Relaxed structures from a DFT study of an O vacancy near the interface of Hf0.5Zr0.5O2/SiO2 on Si(001)

They can include metastable forms and reference structures, such as a clean host or a free molecule. Learned potentials proposed many of the starting structures, and made any amorphous part.

A periodic cell (H8Hf34O259Si244Zr32), relaxed in HSE06:
577
Lattice="10.8885 10.8885 0 -10.8885 10.8885 0 1.0861 -0.355 38.0228" pbc="T T T"
O -2.563 8.104 0.209
O -8.029 13.61 0.161
O 2.863 13.612 0.159
O -2.559 18.995 0.219
Si -1.423 9.26 0.265
Si -6.853 14.734 0.295
Si 4.039 14.735 0.293
Si -1.42 20.151 0.272
Si 1.601 1.722 0.424
Si 2.013 7.051 0.379
Si -6.776 9.39 0.438
Si 4.114 9.387 0.437
Si 1.605 12.613 0.423
Si 2.014 17.941 0.382
Si -3.683 6.965 0.489
Si -3.675 17.854 0.507
Si -1.705 3.569 0.625
Si -3.377 12.682 0.586
Si 7.51 12.681 0.587
Si -1.704 14.458 0.627
Si 0.248 8.145 1.55
Si -8.055 10.941 1.633
Si 2.835 10.94 1.63
Si 0.251 19.034 1.554
Si 3.03 5.457 1.723
Si -5.246 8.187 1.749
Si -2.402 10.898 1.719
Si 8.486 10.9 1.723
Si -5.212 13.666 1.669
Si 5.677 13.667 1.67
Si 3.032 16.345 1.723
Si -2.576 5.383 1.803
Si 5.642 8.188 1.754
Si -2.57 16.269 1.813
Si 0.107 2.757 1.86
Si 0.109 13.645 1.859
Si -1.099 6.792 2.998
Si -9.355 9.532 3.007
Si 1.532 9.531 3.003
Si -6.613 12.266 2.988
Si 4.276 12.265 2.988
Si -1.094 17.681 3.004
Si 1.563 4.155 3.073
Si -6.541 6.797 3.13
Si 4.346 6.796 3.131
Si -3.85 9.566 3.052
Si 7.038 9.567 3.055
Si 1.565 15.043 3.073
Si -1.1 1.289 3.197
Si -3.959 4.107 3.164
Si -1.099 12.175 3.195
Si -3.96 14.993 3.167
Si -2.535 2.706 4.441
Si 0.215 5.487 4.442
Si -7.971 8.188 4.39
Si -2.478 8.162 4.375
Si 2.916 8.188 4.389
Si -5.254 10.912 4.389
Si 5.635 10.913 4.39
Si -7.957 13.627 4.385
Si -2.534 13.592 4.44
Si 2.933 13.626 4.384
Si 0.219 16.374 4.446
Si -2.478 19.051 4.377
Si -5.241 5.465 4.542
Si -10.628 10.834 4.502
Si 0.261 10.833 4.5
Si -5.242 16.353 4.542
Si -1.152 4.09 5.776
Si 4.255 4.08 5.809
Si -3.827 6.834 5.808
Si 1.571 6.843 5.782
Si -6.599 9.541 5.765
Si -1.148 9.495 5.799
Si 4.289 9.541 5.765
Si -3.902 12.249 5.784
Si -9.279 12.259 5.792
Si 1.609 12.258 5.791
Si 6.986 12.251 5.784
Si -1.152 14.977 5.776
Si 4.256 14.969 5.808
Si -3.827 17.722 5.808
Si 1.573 17.731 5.784
Si -1.148 20.384 5.801
Si 0.216 2.728 7.136
Si 2.912 5.471 7.139
Si -5.223 8.19 7.141
Si 5.665 8.19 7.141
Si -2.522 10.884 7.117
Si 8.367 10.885 7.118
Si -5.247 13.615 7.144
Si 0.217 13.615 7.136
Si 5.641 13.616 7.144
Si 2.914 16.36 7.14
Si -2.492 5.447 7.168
Si 0.21 8.156 7.169
Si -7.933 10.905 7.164
Si 2.955 10.905 7.164
Si -2.492 16.335 7.168
Si 0.211 19.045 7.169
Si -1.169 1.362 8.479
Si -3.886 4.082 8.502
Si 1.563 4.115 8.494
Si -6.59 6.81 8.494
Si -1.141 6.806 8.541
Si 4.297 6.81 8.493
Si -9.314 9.529 8.502
Si -3.858 9.546 8.506
Si 1.574 9.528 8.501
Si 7.03 9.547 8.506
Si -1.169 12.249 8.478
Si -6.572 12.267 8.528
Si 4.317 12.267 8.528
Si -3.886 14.969 8.501
Si 1.563 15.003 8.494
Si -1.141 17.694 8.54
Si 2.955 2.784 9.842
Si 0.172 10.868 9.831
Si 11.06 10.869 9.832
Si 2.955 13.673 9.842
Si -5.238 5.446 9.865
Si 0.213 5.442 9.891
Si 5.65 5.446 9.864
Si -7.933 8.181 9.863
Si -2.519 8.177 9.883
Si 2.955 8.181 9.862
Si 8.369 8.177 9.882
Si -5.191 10.912 9.875
Si 5.697 10.912 9.874
Si -2.537 13.596 9.858
Si 8.352 13.596 9.859
Si 0.213 16.33 9.89
Si 1.563 1.38 11.077
Si 1.563 12.268 11.076
Si -1.201 4.085 11.202
Si -3.899 6.817 11.224
Si 1.588 6.822 11.222
Si 6.989 6.816 11.222
Si -6.53 9.534 11.203
Si 4.358 9.534 11.202
Si -1.2 14.973 11.2
Si 1.589 17.71 11.222
Si 4.318 4.107 11.275
Si -1.18 9.539 11.268
Si 9.709 9.54 11.268
Si -3.859 12.248 11.291
Si 7.03 12.248 11.292
Si 4.318 14.995 11.275
Si 0.176 2.654 12.439
Si -7.919 10.975 12.406
Si 2.97 10.974 12.405
Si 0.176 13.543 12.437
Si -2.549 5.465 12.579
Si 2.968 5.519 12.611
Si -5.204 8.181 12.639
Si 0.222 8.175 12.581
Si 5.684 8.181 12.637
Si -2.549 16.352 12.577
Si 2.968 16.408 12.611
Si 0.223 19.063 12.581
Si -2.554 10.851 12.702
Si 8.334 10.851 12.702
Si -5.209 13.621 12.662
Si 5.679 13.621 12.663
Si 1.533 4.046 13.711
Si -9.219 9.607 13.748
Si 1.669 9.607 13.747
Si 1.533 14.933 13.71
Si -1.157 6.819 13.933
Si -6.609 12.206 13.931
Si -1.101 12.213 13.932
Si 4.28 12.205 13.931
Si 9.787 12.213 13.934
Si -1.157 17.707 13.931
Si -3.875 15.015 14.03
Si 7.012 15.015 14.031
Si -6.634 6.926 14.056
Si 4.255 6.925 14.056
Si -3.88 9.48 14.155
Si 7.007 9.48 14.154
Si 2.624 2.524 15.073
Si 0.045 5.182 15.068
Si 2.624 13.411 15.072
Si 0.045 16.07 15.066
Si 0.565 0.189 15.168
Si -2.164 2.971 15.194
Si -7.606 8.784 15.223
Si 3.281 8.782 15.223
Si -5.787 10.407 15.232
Si 5.1 10.405 15.232
Si 0.565 11.077 15.166
Si -2.163 13.859 15.193
Si -5.033 5.772 15.325
Si 5.857 5.772 15.324
Si -2.643 7.848 15.474
Si 8.246 7.848 15.471
O 1.565 1.4 15.602
O 1.565 12.288 15.602
O -1.048 4.087 15.668
O -1.048 14.975 15.667
O -3.822 6.768 15.773
O 7.067 6.768 15.773
H 0.829 5.805 16.156
H 0.829 16.695 16.153
O 3.045 3.331 16.417
O 3.048 14.218 16.415
O -2.716 13.096 16.529
O 8.171 13.098 16.53
O 0.326 10.259 16.569
H -5.507 10.835 16.632
H 5.381 10.833 16.632
O 0.328 21.15 16.572
O 5.128 5.41 16.735
O 2.501 8.668 16.693
O 5.127 16.302 16.736
O 2.506 19.561 16.695
O -1.973 8.105 16.961
O -1.971 18.996 16.956
Si 1.298 9.378 17.543
Si 1.3 20.268 17.545
O -4.411 14.449 17.922
O 6.479 14.455 17.924
Si 2.585 3.397 17.965
O -0.843 5.941 18.009
Si -3.024 13.624 18.026
Si 7.865 13.628 18.026
Si 2.585 14.286 17.962
O -0.845 16.829 18.002
O 1.07 4.007 18.093
Si 5.315 4.659 18.142
O 1.069 14.896 18.085
Si 5.315 15.551 18.144
Si -1.093 7.529 18.208
O 0.345 8.268 18.229
Si -1.09 18.418 18.203
O 0.348 19.154 18.225
O -1.662 3.504 18.502
O -1.663 14.392 18.501
O 3.826 4.218 18.638
O -8.234 12.808 18.587
O 2.651 12.809 18.586
O 3.825 15.107 18.637
Si -0.385 15.409 18.65
Si -0.385 4.52 18.657
O -8.913 10.278 18.709
O 1.977 10.277 18.702
O -3.416 12.415 18.997
O 7.471 12.42 18.997
O -4.959 5.587 19.323
O 5.933 5.583 19.32
Si -8.826 11.665 19.544
Si 2.06 11.663 19.54
O -1.862 7.772 19.644
O -1.858 18.661 19.639
O 0.557 1.267 19.922
O 0.554 12.148 19.919
O -4.242 10.111 20.007
O 6.65 10.116 20.006
O -0.173 4.756 20.232
O -0.17 15.647 20.225
Si -3.365 11.463 20.287
Si 7.528 11.466 20.286
O -1.775 11.156 20.486
O 9.118 11.159 20.48
Si -4.516 5.224 20.84
Si -4.516 16.115 20.839
O -7.958 11.508 20.891
O 2.931 11.505 20.885
Si -0.506 1.042 21.09
O -3.069 4.58 21.118
Si -0.508 11.928 21.09
O -3.068 15.475 21.121
Si -1.686 8.015 21.243
Si -1.678 18.907 21.236
Hf -4.892 8.827 21.334
Hf 6 8.832 21.334
O -4.53 6.695 21.538
O 6.359 6.701 21.53
O -5.606 15.081 21.484
O 5.281 15.079 21.482
O -0.509 8.966 21.619
O -0.504 19.862 21.61
O 3.263 5.792 21.722
O -3.824 12.131 21.674
O 7.075 12.133 21.676
O 3.259 16.679 21.721
Zr -1.17 4.493 21.849
Zr -1.164 15.381 21.843
O -0.86 2.43 21.921
O -6.737 8.265 21.946
O 4.154 8.269 21.942
O -0.856 13.318 21.918
O 7.866 8.598 22.046
O -1.565 6.613 22.101
O -3.029 8.597 22.052
O -1.553 17.506 22.097
O 2.855 3.182 22.214
Si 3.894 4.399 22.248
O 1.562 7.718 22.201
O 2.856 14.067 22.209
Si 3.892 15.286 22.244
O 1.559 18.608 22.204
O 0.14 0.303 22.381
Si 3.028 7.217 22.428
O 0.139 11.187 22.38
Si 3.024 18.103 22.43
O -5.458 10.281 22.624
O 5.436 10.287 22.625
Hf -7.757 11.964 22.804
Hf 3.135 11.958 22.797
O 0.39 4.813 23.197
Zr 0.696 9.25 23.164
O 0.396 15.7 23.189
Zr 0.695 20.144 23.162
O -8.3 10 23.316
O 2.591 9.997 23.311
Zr -3.306 6.659 23.38
Zr -3.299 17.553 23.366
Hf -4.307 11.771 23.569
Hf 6.59 11.781 23.57
O -6.006 12.838 23.61
O 4.883 12.835 23.609
O 1.585 1.854 23.765
O 1.589 12.735 23.757
O 3.845 4.623 23.903
O -4.422 5.033 23.885
O 3.844 15.51 23.899
O -4.418 15.936 23.872
Hf -0.456 1.582 23.986
O -2.038 4.904 23.991
Hf -0.45 12.463 23.986
O -2.477 12.894 24.042
O -2.031 15.789 23.976
O 3.35 7.232 24.097
O -5.013 7.632 24.106
O 5.885 7.64 24.103
O 8.41 12.915 24.052
O 3.344 18.119 24.101
Hf 1.847 3.857 24.23
Zr -6.448 9.226 24.175
Zr 4.444 9.23 24.172
Hf 1.848 14.74 24.223
O 0.586 7.852 24.723
O 0.582 18.746 24.721
Zr -0.465 6.048 24.795
O -2.158 7.479 24.834
O -0.253 10.663 24.799
O 10.627 10.668 24.799
Zr -0.46 16.937 24.784
O -2.162 18.357 24.835
O -4.652 10.189 24.944
O 6.248 10.198 24.942
Hf 5.044 5.953 25.043
Hf 5.035 16.834 25.047
O -7.184 11.241 25.13
O 3.711 11.228 25.123
Zr -3.378 14.533 25.072
Zr 7.507 14.543 25.109
O 0.109 3.093 25.315
O 0.122 13.975 25.313
O 1.383 5.504 25.511
O 1.389 16.393 25.5
O -4.316 12.603 25.567
O 6.577 12.614 25.57
Zr -6.353 13.111 25.773
Zr 4.54 13.095 25.762
O 2.712 13.917 25.942
O 2.704 3.034 25.952
O -5.298 14.936 25.983
O 5.57 14.932 26.001
Hf 2.155 7.34 26.07
O -7.193 8.797 26.083
O 3.71 8.789 26.082
Hf 2.147 18.232 26.069
O -4.173 6.286 26.36
O 6.706 6.292 26.381
O 3.763 6.06 26.569
O -2.261 9.78 26.588
O 8.626 9.769 26.587
O 3.758 16.957 26.576
O -1.122 6.008 26.667
O -1.094 16.911 26.662
Hf -2.585 7.606 26.841
Hf 8.307 7.599 26.843
Hf -0.348 10.463 26.846
Hf 10.53 10.47 26.846
Zr -4.057 10.663 26.813
Zr 6.829 10.654 26.816
O 1.458 0.804 26.931
O 1.274 9.139 26.934
O 1.474 11.686 26.928
O 1.265 20.034 26.94
O -2.928 3.764 27.037
Zr -7.869 10.496 26.974
Zr 3.03 10.484 26.977
O -2.893 14.658 26.969
O -0.958 1.496 27.131
O -0.936 12.379 27.128
Hf 0.919 2.743 27.22
Hf 0.948 13.625 27.218
O -6.177 11.802 27.399
O 4.723 11.787 27.393
O -4.363 8.827 27.621
O 6.529 8.821 27.632
Zr -4.386 15.829 27.95
Zr -4.398 4.961 27.96
O 1.913 6.9 28.113
O -0.925 7.931 28.102
O 1.89 17.786 28.113
O -0.928 18.825 28.112
O -3.609 12.056 28.232
O 7.3 12.051 28.23
O -0.505 3.943 28.273
O -0.478 14.833 28.266
O 2.245 3.781 28.393
O 2.306 14.653 28.382
Hf -2.003 13.419 28.457
Hf 8.87 13.413 28.482
O -5.972 14.565 28.51
Zr 3.358 5.488 28.561
O -2.887 6.219 28.618
O 5.02 14.564 28.61
Zr 3.348 16.405 28.574
O -2.86 17.075 28.605
Hf -0.959 5.873 28.837
Hf -0.927 16.772 28.823
O -5.703 6.446 28.92
O 5.21 6.413 28.914
O -0.265 10.345 28.935
O 10.608 10.353 28.94
O -8.122 9.726 28.958
O 2.775 9.712 28.951
Zr 0.82 8.521 29.051
Zr 0.814 19.427 29.058
Zr 5.632 12.738 29.287
Zr -5.279 12.792 29.266
O 0.905 1.883 29.444
O 0.926 12.775 29.437
Hf 5.782 8.337 29.467
Hf -5.105 8.362 29.462
O -3.587 14.369 29.48
O -5.48 10.487 29.699
O 5.413 10.465 29.711
O -7.15 12.407 29.963
O 3.738 12.388 29.986
O 0.174 6.942 30.192
O 0.182 17.841 30.197
Hf 2.354 2.974 30.28
O -1.626 12.774 30.339
Hf 2.376 13.86 30.28
O 2.908 5.102 30.448
O 9.242 12.795 30.361
O 2.888 16 30.448
O -3.5 8.245 30.459
O 7.384 8.211 30.466
Hf -7.272 10.381 30.593
Hf 3.609 10.364 30.595
Zr 0.004 11.39 30.657
Zr 10.886 11.388 30.668
O -1.357 4.673 30.821
O -1.33 15.555 30.827
O -6.457 8.503 30.978
O 4.426 8.479 30.976
O 0.905 9.365 30.965
O 0.887 20.264 30.973
O -5.043 13.411 31.329
O 5.864 13.435 31.314
Zr -2.964 14.15 31.485
Zr 7.906 14.119 31.5
O 1.968 0.865 31.681
O 1.051 3.703 31.719
O 1.97 11.743 31.687
O 1.07 14.579 31.734
Si -0.317 4.508 32.036
Si -3.167 8.436 32.023
Si 7.724 8.414 32.028
Si -0.293 15.392 32.044
O -3.821 4.969 32.117
O 3.52 14.286 32.139
O 3.498 3.384 32.15
Hf 0.278 7.873 32.223
O -3.798 15.841 32.178
Hf 0.283 18.759 32.228
O 2.405 7.22 32.342
O -1.708 7.877 32.28
O 2.411 18.115 32.341
O -1.704 18.746 32.285
O -3.415 9.98 32.406
O 7.479 9.959 32.405
O -1.001 11.015 32.365
O 9.88 11.021 32.375
Zr 2.507 5.191 32.55
Si -6.06 13.5 32.6
Si 4.844 13.509 32.594
Zr 2.525 16.085 32.554
O 0.338 5.823 32.693
O -3.069 12.617 32.715
O 7.79 12.591 32.733
O 0.357 16.709 32.697
O -4.368 7.62 32.846
O -7.666 9.854 32.772
O 3.244 9.855 32.777
O 6.525 7.608 32.86
Hf -6.813 7.972 33.036
Hf 4.073 7.961 33.037
Si 8.411 11.141 33.026
Si -2.469 11.158 33.015
O -6.621 12.018 32.974
O 4.28 12.028 32.967
O 4.75 16.866 33.039
O 4.754 5.969 33.052
Si -8.13 11.375 33.073
Si 2.773 11.377 33.072
O -1.093 3.596 33.164
Si -4.49 5.965 33.163
Si 6.398 5.961 33.198
O -1.09 14.492 33.168
O -5.458 14.213 33.938
O 5.443 14.219 33.934
O 0.309 8.722 34.016
O 0.303 19.613 34.02
O 1.937 0.789 34.393
O 1.953 11.681 34.394
O 2.444 5.24 34.504
O 2.453 16.132 34.508
O -3.669 5.843 34.568
O -2.616 10.978 34.636
O 8.266 10.958 34.647
O -3.68 16.739 34.608
Si -0.882 3.442 34.819
Si -0.879 14.336 34.824
O 3.429 7.649 34.899
O 3.434 18.542 34.899
O 0.641 2.888 35.176
O 0.643 13.777 35.174
O -1.612 7.464 35.33
O -2.071 13.405 35.347
O 8.82 13.392 35.342
O -1.612 18.355 35.346
O 3.497 2.536 35.427
O -1.242 4.909 35.38
Si -0.124 8.149 35.45
O 3.502 13.435 35.422
O -1.236 15.804 35.383
Si 1.97 1.95 35.535
Si 2.46 6.492 35.529
Si 1.977 12.844 35.532
Si -5.769 13.69 35.465
Si 5.126 13.695 35.462
Si 2.466 17.386 35.53
Si -0.123 19.04 35.456
Si -2.388 6.062 35.554
O -4.67 12.479 35.605
O 6.218 12.477 35.601
Si -2.384 16.953 35.574
Si 7.827 12.143 35.653
Si -3.06 12.151 35.652
O 0.954 7.008 35.824
O 0.959 17.901 35.824
O -0.083 9.228 36.694
O -5.447 14.689 36.715
O 5.448 14.691 36.713
O -0.079 20.118 36.701
O 1.886 1.254 36.995
O 2.889 5.92 36.989
O 1.892 12.148 36.992
O 2.892 16.813 36.99
O -3.018 6.009 37.05
O -3.006 16.889 37.072
H 5.845 9.605 37.249
O -2.727 11.698 37.155
O 8.156 11.697 37.158
H -0.144 3.633 37.315
H -5.046 9.61 37.251
H -0.145 14.526 37.317
O -6.776 7.907 37.989
O 4.114 7.904 37.988
